Relaxed point defects in CuNaHfHgO4 (P-1)

Each is one defect in a periodic cell, named by the atoms that it adds and removes. Nearby atoms may have rearranged, and its site needn't be the most stable one. Unless it was free, the lattice is the bulk crystal's, which may come from another functional.

Ni in place of one Cu atom (Cu9Hf10Hg10Na10NiO40, charge +3, atomic moments summing to 4 μB), loosely relaxed in r2SCAN:
80
Lattice="7.113 -6.9114 -0.0981 -5.7622 -9.1993 -0.2204 0.2165 -3.4223 -10.9544" pbc="T T T"
Cu 1.288 -16.39 -11.206
Cu -2.128 -14.479 -11.188
O 0.555 -16.164 -9.583
O 0.281 -12.932 -9.521
O 6.601 -10.186 -9.461
O 0.018 -9.708 -9.459
O -2.011 -14.755 -9.4
O -0.247 -6.474 -9.392
O 4.3 -11.989 -9.314
O -2.28 -11.516 -9.342
O 4.041 -8.79 -9.261
O -2.553 -8.291 -9.277
Hg 2.931 -13.283 -8.46
Hg -3.623 -12.819 -8.47
Hf -0.153 -14.616 -8.355
Hg 2.667 -10.065 -8.403
Hg -3.914 -9.595 -8.427
Hf -0.423 -11.403 -8.284
Hg 2.392 -6.846 -8.326
Hf 5.86 -8.633 -8.169
Hf -0.689 -8.189 -8.229
Hf -0.978 -4.98 -8.123
O 1.666 -14.495 -7.399
O -5.178 -10.815 -7.374
O 1.399 -11.268 -7.337
O 1.126 -8.052 -7.264
O 0.855 -4.82 -7.207
O -0.932 -13.047 -7.149
O 5.374 -10.296 -7.062
O -1.2 -9.823 -7.09
O 5.105 -7.078 -6.993
O -1.469 -6.61 -7.019
Na 1.325 -16.212 -5.76
Na 1.056 -12.98 -5.707
Na -2.339 -11.166 -5.691
Na 4.186 -11.577 -5.643
Na 0.782 -9.766 -5.637
Na 3.901 -8.362 -5.582
Na -2.62 -7.953 -5.63
Na 0.51 -6.551 -5.567
Na 3.664 -5.165 -5.526
Na 0.24 -3.319 -5.513
O 3.035 -12.921 -4.257
O -3.539 -12.453 -4.281
O 2.766 -9.709 -4.183
O -3.809 -9.235 -4.211
O 0.71 -14.711 -4.067
O 2.497 -6.484 -4.125
O 0.44 -11.48 -4.01
O 6.744 -8.716 -3.898
O 0.167 -8.263 -3.938
O -0.1 -5.036 -3.876
Hf 2.543 -14.55 -3.151
Hf -4.294 -10.9 -3.104
Hf 2.254 -11.344 -3.045
Hf 1.988 -8.129 -2.991
Hg -0.826 -12.685 -2.948
Hg -1.101 -9.466 -2.871
Hf 1.719 -4.914 -2.919
Hg 5.48 -9.937 -2.845
Hg 5.188 -6.712 -2.804
Hg -1.366 -6.248 -2.815
O 4.118 -11.24 -1.997
O -2.475 -10.741 -2.013
O -2.734 -7.542 -1.961
O 1.812 -13.058 -1.881
O 3.845 -8.015 -1.933
O 3.577 -4.777 -1.874
O 1.547 -9.823 -1.816
O -5.035 -9.343 -1.815
O 1.284 -6.599 -1.755
O 1.011 -3.368 -1.69
Ni 1.351 -16.106 -0.319
Cu 4.231 -11.51 -0.209
Cu 0.802 -9.642 -0.194
Cu -2.607 -7.802 -0.173
Cu 3.956 -8.307 -0.147
Cu 0.545 -6.466 -0.128
Cu 3.694 -5.053 -0.086
Cu 0.277 -3.146 -0.066

Ni in place of one Cu atom (Cu9Hf10Hg10Na10NiO40, charge -1), loosely relaxed in r2SCAN:
80
Lattice="7.113 -6.9114 -0.0981 -5.7622 -9.1993 -0.2204 0.2165 -3.4223 -10.9544" pbc="T T T"
Cu 1.311 -16.36 -11.166
Cu -2.065 -14.674 -11.165
Cu 1.003 -13.081 -11.109
Cu 4.264 -11.715 -11.05
Cu -2.171 -10.992 -11.086
Ni 7.186 -10.432 -11.053
Cu -2.585 -8.035 -11.056
Cu 0.78 -9.877 -11.028
Cu 3.926 -8.43 -11.005
Cu 0.526 -6.582 -10.991
Hg -3.672 -12.94 -9.939
O 0.589 -16.187 -9.52
O 0.322 -12.972 -9.442
O 6.486 -10.203 -9.411
O -1.983 -14.784 -9.331
O -2.134 -11.393 -9.285
O 0.172 -9.731 -9.328
O -2.476 -8.362 -9.265
O -0.151 -6.566 -9.309
O 4.359 -12.05 -9.25
O 4.024 -8.728 -9.198
Hg -3.898 -9.709 -8.54
Hg 3.008 -13.364 -8.428
Hg 2.686 -10.092 -8.405
Hf -0.136 -14.665 -8.276
Hg 2.336 -6.806 -8.257
Hf -0.411 -11.459 -8.209
Hf -0.676 -8.228 -8.17
Hf 5.878 -8.695 -8.136
Hf -0.799 -4.983 -8.08
O 1.69 -14.521 -7.345
O -5.144 -10.824 -7.312
O 1.471 -11.303 -7.242
O -0.906 -13.1 -7.089
O 1.146 -8.076 -7.125
O 0.911 -4.874 -7.121
O 5.419 -10.343 -7.003
O -1.188 -9.849 -6.986
O -1.462 -6.658 -6.982
O 5.131 -7.125 -6.941
Na -2.928 -10.961 -5.979
Na 3.937 -11.598 -5.862
Na 2.947 -4.77 -5.943
Na 1.299 -16.205 -5.731
Na 1.007 -13.038 -5.648
Na 0.747 -9.807 -5.576
Na 3.576 -8.09 -5.64
Na 0.458 -6.545 -5.522
Na 0.161 -3.35 -5.498
Na -2.309 -7.994 -5.398
O -3.561 -12.447 -4.329
O 3.047 -12.906 -4.222
O 2.739 -9.66 -4.167
O -3.761 -9.234 -4.194
O 2.461 -6.481 -4.143
O 0.748 -14.712 -4.015
O 0.479 -11.484 -3.981
O 6.769 -8.707 -3.912
O 0.114 -8.254 -3.892
O -0.084 -5.004 -3.865
Hf 2.558 -14.555 -3.057
Hg -0.826 -12.691 -2.971
Hf 2.289 -11.33 -3.014
Hf -4.303 -10.87 -3.044
Hf 1.968 -8.105 -2.928
Hf 1.746 -4.88 -2.915
Hg 5.476 -9.88 -2.839
Hg -1.359 -6.184 -2.791
Hg -1.089 -9.49 -2.75
Hg 5.193 -6.691 -2.741
O 4.127 -11.186 -1.989
O -2.457 -10.841 -1.991
O 1.837 -13.023 -1.861
O -5.068 -9.354 -1.863
O 3.811 -7.979 -1.894
O -2.686 -7.515 -1.947
O 3.579 -4.778 -1.869
O 1.523 -9.807 -1.8
O 1.241 -6.557 -1.754
O 1.01 -3.367 -1.702

Ni in place of one Cu atom (Cu9Hf10Hg10Na10NiO40, atomic moments summing to 1 μB), relaxed in r2SCAN:
80
Lattice="7.113 -6.9114 -0.0981 -5.7622 -9.1993 -0.2204 0.2165 -3.4223 -10.9544" pbc="T T T"
Cu 1.345 -16.334 -11.162
Ni -5.54 -12.611 -11.16
Cu -2.159 -14.562 -11.121
Cu 1.02 -13.082 -11.111
Cu 4.197 -11.732 -11.073
Cu -2.594 -7.99 -11.055
Cu -2.322 -11.152 -11.049
Cu 0.81 -9.863 -11.037
Cu 3.916 -8.46 -11.024
Cu 0.566 -6.667 -10.987
O 0.598 -16.193 -9.528
O 0.307 -12.978 -9.458
O 6.547 -10.197 -9.46
Hg -3.75 -13.06 -9.396
O 0.147 -9.75 -9.358
O -1.981 -14.834 -9.318
O 4.381 -12.055 -9.278
O -2.473 -8.32 -9.264
O -0.139 -6.555 -9.328
O -2.201 -11.442 -9.247
O 4.058 -8.795 -9.227
Hg -3.906 -9.673 -8.57
Hg 3.01 -13.352 -8.434
Hg 2.682 -10.129 -8.442
Hf -0.119 -14.657 -8.288
Hg 2.394 -6.929 -8.269
Hf -0.422 -11.462 -8.221
Hf -0.661 -8.242 -8.199
Hf 5.882 -8.679 -8.138
Hf -0.861 -5.014 -8.097
O 1.7 -14.519 -7.354
O 1.458 -11.311 -7.261
O -5.127 -10.84 -7.348
O 0.983 -4.802 -7.259
O -0.903 -13.11 -7.104
O 1.151 -8.105 -7.134
O 5.433 -10.363 -7.037
O -1.188 -9.85 -7.018
O 5.143 -7.145 -6.957
O -1.393 -6.645 -6.986
Na -2.932 -10.944 -6.002
Na 2.998 -4.782 -5.903
Na 3.848 -11.428 -5.801
Na 1.315 -16.203 -5.738
Na 1.003 -13.037 -5.649
Na 0.722 -9.819 -5.578
Na 3.61 -8.063 -5.597
Na 0.48 -6.552 -5.531
Na 0.155 -3.338 -5.502
Na -2.315 -7.943 -5.407
O -3.569 -12.43 -4.333
O 3.053 -12.899 -4.229
O 2.738 -9.672 -4.185
O -3.763 -9.225 -4.208
O 2.457 -6.469 -4.165
O 0.752 -14.716 -4.019
O 0.475 -11.485 -3.972
O 6.77 -8.691 -3.899
O 0.108 -8.255 -3.904
O -0.099 -5.019 -3.865
Hf 2.569 -14.534 -3.093
Hf -4.283 -10.87 -3.065
Hg -0.837 -12.679 -2.963
Hf 2.281 -11.325 -3
Hf 1.964 -8.103 -2.948
Hf 1.733 -4.884 -2.917
Hg 5.477 -9.878 -2.845
Hg -1.102 -9.478 -2.755
Hg 5.182 -6.683 -2.765
Hg -1.369 -6.194 -2.748
O 4.132 -11.188 -1.996
O -2.482 -10.797 -1.962
O 1.841 -13.028 -1.865
O 3.804 -7.973 -1.92
O -2.714 -7.535 -1.914
O 3.566 -4.764 -1.879
O 1.53 -9.795 -1.807
O -5.037 -9.336 -1.832
O 1.25 -6.559 -1.767
O 1.007 -3.358 -1.714

Ni in place of one Cu atom (Cu9Hf10Hg10Na10NiO40, charge +2, atomic moments summing to 3 μB), relaxed in r2SCAN:
80
Lattice="7.113 -6.9114 -0.0981 -5.7622 -9.1993 -0.2204 0.2165 -3.4223 -10.9544" pbc="T T T"
Cu 1.304 -16.388 -11.207
Cu -2.124 -14.481 -11.187
Cu -2.397 -11.255 -11.126
O 0.575 -16.161 -9.577
O 0.3 -12.931 -9.508
O -1.997 -14.755 -9.394
O 6.62 -10.176 -9.443
O 0.037 -9.706 -9.446
O -0.229 -6.469 -9.376
O 4.311 -11.97 -9.307
O -2.268 -11.524 -9.332
O 4.05 -8.776 -9.253
O -2.54 -8.288 -9.268
Hg 2.947 -13.287 -8.479
Hg -3.617 -12.821 -8.471
Hf -0.14 -14.619 -8.354
Hg 2.673 -10.068 -8.411
Hg -3.898 -9.598 -8.437
Hf -0.42 -11.4 -8.288
Hg 2.397 -6.846 -8.327
Hf 5.87 -8.629 -8.169
Hf -0.694 -8.189 -8.235
Hf -0.977 -4.976 -8.131
O 1.679 -14.491 -7.394
O -5.169 -10.811 -7.368
O 1.405 -11.266 -7.33
O 1.129 -8.047 -7.261
O 0.857 -4.817 -7.2
O -0.921 -13.048 -7.143
O 5.379 -10.288 -7.054
O -1.193 -9.821 -7.08
O 5.111 -7.071 -6.984
O -1.463 -6.604 -7.01
Na 1.328 -16.213 -5.762
Na 1.059 -12.981 -5.708
Na -2.343 -11.162 -5.687
Na 4.189 -11.585 -5.647
Na 0.782 -9.766 -5.637
Na 3.909 -8.368 -5.585
Na -2.623 -7.943 -5.627
Na 0.507 -6.55 -5.566
Na 3.664 -5.164 -5.526
Na 0.238 -3.318 -5.511
O 3.029 -12.927 -4.264
O -3.545 -12.46 -4.288
O 2.757 -9.711 -4.195
O -3.812 -9.244 -4.221
O 0.709 -14.714 -4.075
O 2.488 -6.485 -4.132
O 0.436 -11.484 -4.013
O 6.735 -8.721 -3.904
O 0.16 -8.266 -3.944
O -0.113 -5.041 -3.88
Hf 2.544 -14.557 -3.144
Hf -4.304 -10.901 -3.104
Hf 2.259 -11.342 -3.04
Hf 1.984 -8.132 -2.987
Hg -0.832 -12.685 -2.946
Hg -1.108 -9.463 -2.863
Hf 1.706 -4.915 -2.92
Hg 5.463 -9.933 -2.836
Hg 5.183 -6.71 -2.804
Hg -1.381 -6.244 -2.795
O 4.105 -11.244 -2.006
O -2.484 -10.755 -2.02
O -2.745 -7.561 -1.968
O 1.795 -13.063 -1.899
O 3.833 -8.007 -1.943
O 3.562 -4.776 -1.879
O 1.527 -9.825 -1.828
O -5.054 -9.354 -1.829
O 1.263 -6.601 -1.767
O 0.991 -3.37 -1.699
Ni 1.351 -16.108 -0.318
Cu 4.231 -11.51 -0.209
Cu 0.808 -9.653 -0.191
Cu 3.962 -8.275 -0.148
Cu 0.538 -6.456 -0.13
Cu 3.69 -5.05 -0.086
Cu 0.261 -3.146 -0.068

Ni in place of one Cu atom (Cu9Hf10Hg10Na10NiO40, charge -3), loosely relaxed in r2SCAN:
80
Lattice="7.113 -6.9114 -0.0981 -5.7622 -9.1993 -0.2204 0.2165 -3.4223 -10.9544" pbc="T T T"
Cu 1.156 -13.117 -11.065
Cu 4.215 -11.819 -11.032
Cu -2.555 -7.968 -11.03
Cu 0.499 -6.657 -11.009
Cu 0.993 -9.752 -10.937
O 0.494 -16.161 -9.604
Hg -3.725 -12.918 -9.62
O -1.757 -11.363 -9.492
O 6.426 -10.244 -9.48
Hg -3.973 -10.049 -9.478
O -2.002 -14.768 -9.408
O 0.494 -12.999 -9.396
O 0.331 -9.628 -9.252
O 4.03 -8.747 -9.257
O -0.085 -6.541 -9.295
O 4.371 -12.147 -9.224
O -2.405 -8.279 -9.227
Hg 2.814 -10.154 -8.35
Hf -0.141 -14.652 -8.301
Hg 3.069 -13.498 -8.323
Hg 2.394 -6.861 -8.27
Hf -0.309 -11.43 -8.198
Hf 5.927 -8.685 -8.169
Hf -0.67 -8.225 -8.138
Hf -0.824 -4.983 -8.11
O -5.146 -10.764 -7.471
O 1.632 -14.564 -7.319
O 0.998 -4.758 -7.271
O 1.529 -11.302 -7.234
O -0.914 -13.094 -7.146
O 1.192 -8.032 -7.061
O 5.456 -10.363 -7.01
O -1.137 -9.856 -6.976
O 5.095 -7.146 -7
O -1.364 -6.619 -6.892
Na -3.196 -10.62 -6.305
Na 3.001 -4.688 -5.88
Na 1.217 -16.208 -5.793
Na 1.034 -12.997 -5.693
Na 3.597 -8.185 -5.686
Na 0.781 -9.799 -5.56
Na 0.232 -3.291 -5.596
Na 0.49 -6.554 -5.47
Na 4.774 -11.973 -5.365
Na -1.879 -8.275 -4.922
O 2.995 -12.889 -4.269
O -3.89 -9.226 -4.329
O 2.732 -9.628 -4.171
O 2.406 -6.454 -4.167
O 2.105 -3.267 -4.173
O 0.556 -14.691 -4.125
O 6.705 -8.748 -4.057
O 0.456 -11.442 -4.043
O 0.107 -8.304 -3.792
O -0.261 -5.14 -3.751
Hf 2.412 -14.555 -3.202
Hf 2.245 -11.341 -3.093
Hf -4.34 -10.848 -3.137
Hg -0.965 -12.522 -3.041
Hf 1.915 -8.112 -2.962
Hf 1.601 -4.885 -2.955
Hg 5.42 -9.89 -2.943
Hg 5.048 -6.654 -2.787
O -2.585 -10.816 -2.076
O 1.648 -12.999 -1.975
O 4.096 -11.197 -1.996
O -5.284 -9.412 -2.008
O 3.81 -8.042 -1.881
O -3.137 -7.655 -1.929
O 3.487 -4.671 -1.922
O 1.599 -9.842 -1.78
Hg -1.005 -9.076 -1.806
Hg -1.228 -6.107 -1.772
O 0.86 -3.343 -1.77
O 1.423 -6.539 -1.681
Cu 0.971 -12.886 -0.307
Cu -2.436 -11.131 -0.277
Ni -2.555 -7.774 -0.231
Cu 6.862 -7.011 -0.224
Cu 3.63 -4.987 -0.106

Ni in place of one Cu atom (Cu9Hf10Hg10Na10NiO40, charge -2, atomic moments summing to 0.9 μB), loosely relaxed in r2SCAN:
80
Lattice="7.113 -6.9114 -0.0981 -5.7622 -9.1993 -0.2204 0.2165 -3.4223 -10.9544" pbc="T T T"
Cu 1.1 -13.111 -11.085
Cu 4.208 -11.799 -11.034
Cu 0.954 -9.762 -10.952
Cu -2.545 -7.959 -11.05
Cu 0.492 -6.675 -11.009
O 0.496 -16.175 -9.609
Hg -3.69 -12.936 -9.551
O -1.866 -11.361 -9.511
O 6.467 -10.252 -9.469
O -2.018 -14.803 -9.392
O 0.426 -12.995 -9.424
Hg -3.973 -10.004 -9.404
O 0.265 -9.665 -9.279
O -0.1 -6.56 -9.297
O 4.373 -12.137 -9.229
O 4.04 -8.783 -9.25
O -2.428 -8.285 -9.244
Hf -0.152 -14.663 -8.306
Hg 3.057 -13.478 -8.336
Hg 2.785 -10.16 -8.349
Hg 2.373 -6.887 -8.261
Hf -0.34 -11.439 -8.207
Hf 5.921 -8.695 -8.16
Hf -0.691 -8.241 -8.141
Hf -0.823 -5.001 -8.105
O -5.121 -10.777 -7.488
O 1.624 -14.552 -7.342
O 1.479 -11.305 -7.252
O -0.94 -13.097 -7.162
O 0.994 -4.785 -7.246
O 1.167 -8.063 -7.07
O 5.467 -10.37 -7.016
O -1.163 -9.874 -6.988
O 5.106 -7.157 -6.998
O -1.375 -6.635 -6.895
Na -3.18 -10.663 -6.249
Na 2.995 -4.706 -5.877
Na 1.238 -16.199 -5.8
Na 1.027 -12.998 -5.691
Na 3.573 -8.161 -5.679
Na 0.227 -3.294 -5.582
Na 0.753 -9.811 -5.545
Na 0.49 -6.55 -5.473
Na 4.748 -11.954 -5.394
Na -1.896 -8.223 -4.953
O -3.646 -12.461 -4.39
O 2.994 -12.874 -4.277
O -3.87 -9.227 -4.314
O 2.712 -9.618 -4.168
O 2.402 -6.453 -4.163
O 0.6 -14.692 -4.109
O 0.449 -11.45 -4.015
O 6.723 -8.724 -4.043
O 0.078 -8.286 -3.763
O -0.259 -5.126 -3.747
Hf 2.457 -14.545 -3.199
Hf 2.252 -11.337 -3.09
Hf -4.331 -10.845 -3.128
Hg -0.952 -12.55 -3.021
Hg 5.416 -9.855 -2.953
Hf 1.91 -8.109 -2.958
Hf 1.624 -4.871 -2.955
Hg 5.075 -6.652 -2.789
O -2.58 -10.836 -2.05
O 4.097 -11.157 -2.008
O -5.221 -9.378 -1.974
O -2.992 -7.629 -2.017
O 1.716 -13.009 -1.945
Hg -1.026 -9.144 -1.874
O 3.801 -8.005 -1.877
Hg -1.205 -6.042 -1.864
O 3.49 -4.689 -1.907
O 1.588 -9.834 -1.774
O 0.866 -3.34 -1.766
O 1.392 -6.533 -1.684
Cu 1.014 -12.897 -0.289
Cu -2.455 -11.174 -0.256
Ni -2.472 -7.67 -0.289
Cu 6.981 -6.989 -0.171
Cu 3.63 -5.013 -0.094

Ni in place of one Cu atom (Cu19Hf20Hg20Na20NiO80, charge +1, atomic moments summing to 2 μB), relaxed in r2SCAN:
160
Lattice="-5.9786 -5.777 10.7339 -6.086 -6.1773 -11.0474 13.4155 -4.1563 -0.005" pbc="T T T"
O 6.644 -10.165 -9.392
O -2.54 -8.265 -9.262
O 4.044 -8.761 -9.234
Hg 2.67 -10.072 -8.421
Hg 2.409 -6.856 -8.354
Hg -4.175 -6.379 -8.37
Hf -7.261 -7.711 -8.253
Hf 5.879 -8.643 -8.197
Hf -0.687 -8.182 -8.229
O 1.133 -8.039 -7.256
O -5.432 -7.573 -7.271
O 7.71 -8.513 -7.21
O -1.196 -9.813 -7.073
O 5.379 -10.28 -7.042
O 5.111 -7.061 -6.976
O -1.468 -6.587 -7.001
Na 4.196 -11.607 -5.663
Na -5.785 -9.303 -5.67
Na 7.352 -10.23 -5.603
Na 0.784 -9.767 -5.636
Na 3.938 -8.387 -5.582
Na -2.629 -7.927 -5.609
Na 0.521 -6.547 -5.563
Na 7.081 -7.009 -5.537
Na 3.679 -5.168 -5.514
Na -2.9 -4.701 -5.533
O 3.035 -12.946 -4.271
O 2.763 -9.721 -4.2
O -3.812 -9.253 -4.231
O -4.088 -6.032 -4.169
O -6.143 -11.02 -4.062
O 9.059 -6.964 -4.11
O 2.492 -6.491 -4.135
O 0.434 -11.495 -4.017
O 0.164 -8.269 -3.952
O -6.417 -7.804 -3.997
O 6.726 -8.734 -3.922
O 6.458 -5.509 -3.862
O -0.109 -5.039 -3.887
Hf -4.312 -10.89 -3.075
Hf 2.254 -11.352 -3.043
Hf 1.987 -8.129 -2.976
Hf -4.588 -7.666 -3.015
Hg -0.842 -12.677 -2.918
Hg -1.103 -9.461 -2.852
Hg -7.674 -8.998 -2.897
Hf 8.554 -8.6 -2.949
Hf 8.282 -5.379 -2.886
Hf 1.717 -4.91 -2.913
Hg 5.467 -9.934 -2.821
Hg 5.199 -6.711 -2.761
Hg -1.374 -6.241 -2.788
Hg -1.645 -3.017 -2.723
O 4.107 -11.268 -2.011
O -2.478 -10.773 -2.038
O -9.057 -10.287 -2.026
O -2.748 -7.557 -1.979
O 1.791 -13.063 -1.91
O -4.793 -12.584 -1.939
O -5.077 -9.368 -1.881
O 3.832 -8.027 -1.947
O 10.129 -5.271 -1.851
O 3.558 -4.793 -1.881
O -3.014 -4.335 -1.913
O 1.527 -9.834 -1.842
O 7.818 -7.077 -1.751
O 1.249 -6.605 -1.781
O -5.33 -6.148 -1.811
O 7.548 -3.853 -1.688
O 0.986 -3.373 -1.714
Cu -2.07 -14.266 -0.303
Cu 1.078 -12.891 -0.258
Cu -5.489 -12.418 -0.28
Cu -12.01 -11.937 -0.291
Ni -8.913 -10.578 -0.267
Cu 4.238 -11.559 -0.213
Cu -2.342 -11.044 -0.236
Cu 0.815 -9.666 -0.19
Cu -5.817 -9.218 -0.243
Cu -2.611 -7.82 -0.176
Cu -6.037 -5.986 -0.159
Cu 3.963 -8.29 -0.145
Cu 7.111 -6.916 -0.098
Cu 0.542 -6.44 -0.127
Cu 3.69 -5.065 -0.08
Cu -2.881 -4.6 -0.11
Cu 0.275 -3.213 -0.062
Cu 10.264 -5.536 -0.049
Cu 6.838 -3.691 -0.035
Cu 3.414 -1.796 -0.012
O 0.381 -12.726 1.401
O -6.203 -12.248 1.371
O -6.487 -9.052 1.422
O -8.77 -10.868 1.492
O 6.667 -9.983 1.488
O 0.105 -9.503 1.463
O -0.165 -6.279 1.526
O 4.357 -11.81 1.59
O -2.208 -11.312 1.567
O -2.476 -8.085 1.626
O 6.403 -6.752 1.555
O 6.126 -3.522 1.617
O -0.433 -3.051 1.591
O 4.095 -8.563 1.656
O 3.821 -5.328 1.722
O -2.748 -4.865 1.693
O 10.401 -5.799 1.753
Hg 2.977 -13.076 2.447
Hg -3.831 -9.405 2.448
Hg 2.719 -9.861 2.478
Hg 2.454 -6.645 2.535
Hg -4.118 -6.183 2.503
Hf -0.364 -11.199 2.596
Hf -6.906 -10.735 2.6
Hf -7.21 -7.515 2.634
Hg 9.027 -7.115 2.563
Hg 2.185 -3.422 2.596
Hf 5.936 -8.446 2.688
Hf -0.629 -7.977 2.661
Hf -0.901 -4.756 2.724
Hf 5.666 -5.227 2.751
O 1.465 -11.069 3.574
O -5.1 -10.594 3.554
O 1.195 -7.847 3.636
O -5.384 -7.389 3.597
O 7.762 -8.317 3.662
O 7.489 -5.087 3.727
O 0.927 -4.622 3.697
O 5.43 -10.095 3.845
O -1.139 -9.616 3.82
O -7.712 -9.162 3.793
O 5.161 -6.865 3.91
O -1.406 -6.392 3.884
O -1.674 -3.168 3.949
Na 4.259 -11.41 5.25
Na -5.731 -9.092 5.235
Na 0.837 -9.566 5.254
Na 3.974 -8.188 5.289
Na -2.585 -7.724 5.259
Na 7.133 -6.809 5.338
Na 0.572 -6.347 5.312
Na -6.01 -5.885 5.278
Na -2.863 -4.499 5.313
Na 3.715 -4.969 5.357
O 2.813 -9.517 6.688
O -3.756 -9.038 6.664
O -4.029 -5.815 6.72
O 2.543 -6.295 6.751
O 0.209 -8.064 6.935
O -6.357 -7.588 6.917
O 6.775 -8.539 6.955
Hf 8.58 -8.398 7.909
Hf 2.038 -7.934 7.912
Hf -4.531 -7.462 7.88
Hg -1.044 -9.272 8.031
Hg 5.505 -9.728 8.06
Hg -1.302 -6.057 8.062
O 3.882 -7.821 8.942
O -2.683 -7.323 8.919
O -5.254 -5.925 9.092
